Relaxed structures: Fm-3m Cu(100) on Fd-3m MgIn2S4(100)

9 cells of Cu(100) on 1 of MgIn2S4(100), with [01-1] along [011]; the film is strained by +0.5% and +0.5% in the plane and −0.7% along its normal. The learned potential PET-MAD placed the film on the substrate, for up to three pairs of terminations. DFT then relaxed up to 6 Å on each side of the interface, with the rest of the substrate held and the rest of the film rigid, and the same atoms of each slab alone.

The interface (Cu63In14Mg7S28), relaxed in r2SCAN+rVV10:
112
Lattice="7.6116 0 0 0 7.6116 0 0 0 44.8" pbc="T T F"
S 5.643 0.516 6.862
S 2.024 3.241 7.31
In 3.841 1.773 7.634
Mg 6.57 0.063 9
In 1.961 3.844 9.752
S 3.935 5.583 9.753
S 7.596 5.63 10.007
S 7.507 2.088 10.114
S 3.897 1.944 10.169
In 5.653 3.881 10.367
Mg 3.842 7.392 11.408
S 1.859 3.844 12.496
In 0.074 1.936 12.698
In 0.106 5.737 12.691
S 1.84 0.024 12.778
S 5.902 3.853 12.843
S 5.882 7.595 12.773
Mg 3.806 3.806 14.049
S 0 1.8 15.322
S 0 5.811 15.322
In 1.903 0 15.395
In 5.709 0 15.395
S 3.806 1.8 15.467
S 3.806 5.811 15.467
Mg 0 3.806 16.74
S 2.006 0 18.013
S 5.606 0 18.013
In 3.806 1.903 18.086
In 3.806 5.709 18.086
S 2.006 3.806 18.158
S 5.606 3.806 18.158
Mg 0 0 19.431
S 3.803 2.084 20.692
S 3.811 5.611 20.708
S 7.604 2.04 20.788
In 5.707 3.838 20.799
In 1.885 3.862 20.796
S 7.581 5.619 20.883
Mg 3.88 0.064 21.998
In 0.048 1.847 23.336
S 1.847 7.59 23.374
S 1.768 3.798 23.464
S 5.863 3.766 23.506
In 7.597 5.761 23.526
S 5.777 0.054 23.591
Mg 3.82 3.703 24.934
In 3.763 6.655 25.166
S 3.029 1.589 26.03
S 0.259 6.355 26.09
Cu 1.588 0.187 27.431
Cu 6.66 0.168 27.45
Cu 1.639 5.194 27.446
Cu 4.13 5.29 27.437
Cu 4.182 0.231 27.537
Cu 1.6 2.71 27.482
Cu 6.722 2.655 27.535
Cu 4.251 2.814 27.514
Cu 6.604 5.12 27.457
Cu 0.368 3.964 29.239
Cu 2.876 4.013 29.235
Cu 2.867 6.535 29.245
Cu 5.413 6.526 29.235
Cu 0.358 1.416 29.26
Cu 5.451 1.432 29.27
Cu 2.88 1.458 29.29
Cu 5.423 3.999 29.251
Cu 0.347 6.504 29.269
Cu 1.619 0.174 31.021
Cu 4.161 0.173 31.03
Cu 6.69 0.172 31.035
Cu 1.616 2.726 31.029
Cu 4.164 2.729 30.995
Cu 6.698 2.716 31.035
Cu 1.624 5.246 31.031
Cu 6.686 5.242 30.998
Cu 4.151 5.261 31.031
Cu 0.351 1.447 32.803
Cu 2.888 1.447 32.803
Cu 5.425 1.447 32.803
Cu 0.351 3.984 32.803
Cu 2.888 3.984 32.803
Cu 5.425 3.984 32.803
Cu 0.351 6.521 32.803
Cu 2.888 6.521 32.803
Cu 5.425 6.521 32.803
Cu 1.62 0.179 34.542
Cu 4.157 0.179 34.542
Cu 6.694 0.179 34.542
Cu 1.62 2.716 34.542
Cu 4.157 2.716 34.542
Cu 6.694 2.716 34.542
Cu 1.62 5.253 34.542
Cu 4.157 5.253 34.542
Cu 6.694 5.253 34.542
Cu 0.35 1.445 36.309
Cu 2.887 1.445 36.309
Cu 5.425 1.445 36.309
Cu 0.35 3.983 36.309
Cu 2.887 3.983 36.309
Cu 5.425 3.983 36.309
Cu 0.35 6.52 36.309
Cu 2.887 6.52 36.309
Cu 5.425 6.52 36.309
Cu 1.619 0.177 38.014
Cu 4.157 0.177 38.014
Cu 6.694 0.177 38.014
Cu 1.619 2.714 38.014
Cu 4.157 2.714 38.014
Cu 6.694 2.714 38.014
Cu 1.619 5.251 38.014
Cu 4.157 5.251 38.014
Cu 6.694 5.251 38.014

The strained slab of Fm-3m Cu(100) alone (Cu63), relaxed in r2SCAN+rVV10:
63
Lattice="7.6116 0 0 0 7.6116 0 0 0 24" pbc="T T F"
Cu 1.628 0.198 6.731
Cu 4.165 0.196 6.731
Cu 6.702 0.197 6.731
Cu 1.628 2.735 6.731
Cu 4.165 2.734 6.731
Cu 6.702 2.734 6.731
Cu 1.627 5.272 6.731
Cu 4.164 5.271 6.731
Cu 6.702 5.271 6.731
Cu 0.359 1.466 8.445
Cu 2.896 1.466 8.446
Cu 5.433 1.465 8.446
Cu 0.359 4.003 8.446
Cu 2.896 4.003 8.446
Cu 5.433 4.002 8.445
Cu 0.359 6.54 8.446
Cu 2.896 6.54 8.445
Cu 5.433 6.54 8.446
Cu 1.628 0.198 10.216
Cu 4.165 0.197 10.216
Cu 6.702 0.197 10.216
Cu 1.628 2.735 10.216
Cu 4.165 2.734 10.216
Cu 6.702 2.734 10.216
Cu 1.628 5.272 10.216
Cu 4.165 5.271 10.216
Cu 6.702 5.271 10.216
Cu 0.359 1.466 12.001
Cu 2.896 1.466 12.001
Cu 5.433 1.466 12.001
Cu 0.359 4.003 12.001
Cu 2.896 4.003 12.001
Cu 5.433 4.003 12.001
Cu 0.359 6.54 12.001
Cu 2.896 6.54 12.001
Cu 5.433 6.54 12.001
Cu 1.628 0.198 13.741
Cu 4.165 0.198 13.741
Cu 6.703 0.198 13.741
Cu 1.628 2.735 13.741
Cu 4.165 2.735 13.741
Cu 6.703 2.735 13.741
Cu 1.628 5.272 13.741
Cu 4.165 5.272 13.741
Cu 6.703 5.272 13.741
Cu 0.358 1.464 15.507
Cu 2.895 1.464 15.507
Cu 5.433 1.464 15.507
Cu 0.358 4.002 15.507
Cu 2.895 4.002 15.507
Cu 5.433 4.002 15.507
Cu 0.358 6.539 15.507
Cu 2.895 6.539 15.507
Cu 5.433 6.539 15.507
Cu 1.628 0.196 17.212
Cu 4.165 0.196 17.212
Cu 6.702 0.196 17.212
Cu 1.628 2.733 17.212
Cu 4.165 2.733 17.212
Cu 6.702 2.733 17.212
Cu 1.628 5.271 17.212
Cu 4.165 5.271 17.212
Cu 6.702 5.271 17.212
